Relaxed structures from a DFT study of an O vacancy in a stack of amorphous SiO2 between TiN(001) electrodes with 1.7 more O per nm²

They can include metastable forms and reference structures, such as a clean host or a free molecule. Learned potentials proposed many of the starting structures, and made any amorphous part.

A periodic cell (N65O91Si44Ti65), relaxed in HSE06:
265
Lattice="10.79 0 0 0 10.79 0 -0.142 -1.2255 29.3194" pbc="T T T"
Ti 7.002 5.779 0.008
Ti 0.337 6.469 0.017
Ti 6.246 9.742 0.028
N 1.542 0.197 0.142
Ti 3.63 0.547 0.145
N 3.232 2.683 0.06
Ti 9.612 3.914 0.126
N 0.779 4.331 0.097
N 4.896 5.157 0.077
N 2.39 6.902 0.056
Ti 4.371 7.324 0.084
N 6.597 7.706 0.147
N 3.972 9.317 0.068
N 8.259 10.182 0.065
N 5.753 1.028 0.151
Ti 7.796 1.364 0.163
N 9.937 1.859 0.153
Ti 1.228 2.288 0.237
Ti 2.811 4.738 0.207
N 9.023 6.036 0.179
N 10.693 8.519 0.166
Ti 8.657 8.152 0.252
Ti 10.275 10.609 0.281
N 5.336 3.116 2.139
N 9.45 3.941 2.149
N 6.982 5.598 2.121
N 4.479 7.246 2.14
Ti 1.624 0.128 2.227
N 3.67 0.619 2.158
Ti 5.709 1.033 2.176
N 7.801 1.467 2.173
N 1.183 2.279 2.18
Ti 3.312 2.693 2.168
Ti 0.696 4.398 2.224
N 2.831 4.777 2.159
Ti 4.96 5.181 2.152
Ti 9.027 5.969 2.221
N 0.332 6.428 2.163
Ti 2.42 6.912 2.204
Ti 6.512 7.636 2.218
N 8.642 8.093 2.209
N 1.989 8.918 2.188
Ti 4.024 9.331 2.177
N 6.134 9.75 2.157
Ti 8.197 10.196 2.215
N 10.293 10.585 2.222
Ti 9.877 1.915 2.253
Ti 7.383 3.535 2.294
Ti 0 8.477 2.252
Ti 3.686 0.635 4.194
Ti 9.506 3.942 4.241
Ti 2.827 4.747 4.232
Ti 6.955 5.631 4.244
N 1.586 0.2 4.298
N 5.722 1.026 4.27
Ti 7.781 1.397 4.32
N 9.887 1.866 4.32
Ti 1.228 2.279 4.346
N 3.246 2.684 4.272
Ti 5.257 3.13 4.321
N 7.396 3.537 4.289
N 0.755 4.363 4.308
N 4.896 5.192 4.251
N 9.056 6.016 4.303
Ti 0.348 6.45 4.279
N 2.395 6.865 4.291
Ti 4.453 7.25 4.273
N 6.546 7.685 4.291
Ti 8.636 8.129 4.342
N 10.721 8.49 4.3
N 4.065 9.34 4.291
Ti 6.189 9.724 4.271
N 8.214 10.16 4.311
Ti 10.255 10.543 4.277
Ti 1.977 8.946 4.406
Ti 9.855 1.888 6.325
Ti 3.205 2.657 6.35
N 10.284 -0.218 6.426
Ti 1.641 0.181 6.389
N 3.671 0.645 6.425
Ti 5.737 1.044 6.382
N 7.798 1.457 6.407
N 1.148 2.276 6.373
N 5.323 3.121 6.374
Ti 7.457 3.567 6.366
Ti 0.665 4.371 6.396
N 2.821 4.769 6.401
Ti 4.953 5.195 6.363
N 6.969 5.604 6.438
Ti 9.002 5.948 6.375
N 0.331 6.421 6.448
Ti 2.44 6.88 6.363
N 4.478 7.264 6.407
Ti 6.52 7.646 6.366
N 8.631 8.068 6.393
Ti 10.732 8.478 6.385
N 2.004 8.915 6.439
Ti 4.068 9.378 6.386
N 6.152 9.748 6.406
Ti 8.184 10.158 6.382
N 9.466 3.922 6.458
Ti 5.272 3.152 8.33
Ti 7.742 1.416 8.382
Ti 1.292 2.264 8.357
N 3.246 2.737 8.387
N 0.728 4.297 8.407
Ti 2.847 4.758 8.382
Ti 4.474 7.231 8.412
N 6.534 7.672 8.42
Ti 8.625 8.067 8.362
Ti 2.01 8.973 8.414
Ti 10.238 10.413 8.425
N 1.598 0.196 8.466
N 5.745 1.059 8.498
N 7.393 3.543 8.477
N 4.879 5.209 8.508
N 9.034 6.014 8.512
N 2.448 6.842 8.453
N 10.702 8.474 8.533
N 4.069 9.401 8.459
N 8.227 10.157 8.466
Ti 0.376 6.45 8.611
Ti 6.153 9.747 8.554
Ti 3.738 0.725 8.714
Ti 6.904 5.642 8.721
Ti 9.385 4.113 8.8
N 9.816 1.759 8.996
O 0.653 6.059 10.418
O 6.311 9.605 10.409
O 1.15 2.088 10.496
O 3.634 1.414 10.562
Si 10.425 1.46 10.563
O 6.835 5.844 10.579
O 10.497 -0.213 10.657
O 9.339 4.141 10.684
O 2.654 4.082 10.861
O 4.139 8.038 10.887
O 1.748 8.781 10.935
Si 2.602 2.44 11.222
Si 1.532 5.201 11.435
Si 5.422 8.921 11.503
Si 0.649 9.715 11.7
O 8.514 7.548 11.781
Si 2.82 7.861 11.827
Si 7.146 6.641 11.919
O 9.851 2.02 11.962
Si 9.877 3.662 12.124
O 2.446 6.337 12.151
O 0.567 4.307 12.373
O 6.076 7.747 12.378
O 4.918 10.068 12.522
O 1.378 0.034 12.559
O 10.657 8.721 12.651
O 2.507 2.268 12.847
Si 9.335 7.959 13.114
O 7.268 5.708 13.239
O 3.02 8.536 13.286
O 9.097 3.966 13.508
Si 2.026 0.969 13.698
O 9.695 6.552 13.838
Si 4.073 9.66 13.829
Si 8.585 5.375 14.104
O 8.565 8.951 14.143
O 3.275 0.172 14.355
O 0.912 1.224 14.836
O 5.049 9.032 14.933
O 8.291 5.425 15.692
Si 8.734 9.253 15.737
O 10.001 -0.525 15.978
Si 0.427 0.553 16.244
O 7.24 9.709 16.289
O 9.2 7.861 16.407
Si 5.667 9.199 16.412
Si 9.086 6.305 16.807
O 1.834 0.086 16.939
O 10.5 5.561 17.046
O 4.532 -0.665 17.156
O 10.535 1.663 17.18
O 5.704 7.766 17.182
Si 3.035 -0.561 17.828
O 2.39 8.755 18.083
O 1.833 6.079 18.32
O 8.381 6.33 18.25
Si 0.467 5.213 18.441
Si 10.517 2.185 18.703
O 0.511 3.612 18.667
Si 5.547 7.364 18.747
O 6.073 5.842 18.983
Si 2.484 7.413 18.967
O 3.362 0.282 19.191
O 8.963 2.24 19.201
O 4.035 7.184 19.227
O 0.537 1.138 19.632
O 6.123 8.671 19.562
O 10.42 5.766 19.724
O 6.792 0.608 19.788
Si 8.91 6.325 19.779
O 6.671 3.247 19.972
Si 7.665 1.954 20.15
Si 6.473 4.849 20.206
O 1.824 7.698 20.421
O 8.905 7.809 20.353
Si 6.201 -0.772 20.512
O 7.934 5.384 20.666
Si 3.6 0.167 20.814
O 2.448 5.164 20.935
O 10.133 -0.808 20.951
Si 0.538 0.295 21.02
O 2.051 -0.276 21.287
O 5.29 5.077 21.276
Si 8.952 8.981 21.451
O 7.451 9.631 21.54
Si 1.982 6.613 21.604
O 3.818 1.52 21.723
O 8.22 1.737 21.669
Si 3.81 5.162 21.882
O 0.055 1.311 22.186
O 3.387 6.642 22.491
O 0.667 6.673 22.482
Si 9.39 1.674 22.796
O 3.668 3.943 22.891
O 9.424 8.37 22.879
Si 3.743 2.357 23.122
O 9.137 5.815 23.209
O 9.539 3.165 23.39
Si 10.181 7.031 23.393
O 7.13 4.076 23.767
O 5.182 2.158 23.884
Si 8.708 4.442 23.927
O 9.062 0.575 23.97
O 2.379 2.063 23.963
Si 6.152 3.158 24.702
O -0.022 7.233 24.888
O 1.822 9.201 25.077
O 3.92 0.118 25.158
Si 1.475 2.168 25.302
Si 9.724 0.227 25.434
O 0.34 1.033 25.422
O 5.159 4.162 25.505
O 9.117 4.694 25.461
O 0.714 3.561 25.563
O 6.309 6.59 25.646
O 4.171 8.229 25.569
O 7.148 2.418 25.732
Si 3.255 9.524 25.718
Si 0.568 8.433 25.804
O 10.126 9.502 25.841
Si 10.258 4.135 26.443
O 2.506 1.936 26.543
Si 5.803 5.26 26.479
Si 5.31 7.571 26.484
O 8.664 0.622 26.605
Si 3.759 0.908 26.614
Si 7.999 2.063 27.058
O 1.191 7.966 27.222
O 3.251 -0.576 27.27
O 4.993 1.58 27.313
O 9.428 2.938 27.258
O 4.648 6.195 27.278
O 6.875 4.614 27.437
O 0.021 5.19 27.475
O 5.998 8.597 27.45
N 7.423 2.069 28.689
Ti 1.687 7.729 29.023
Ti 5.076 1.857 29.218
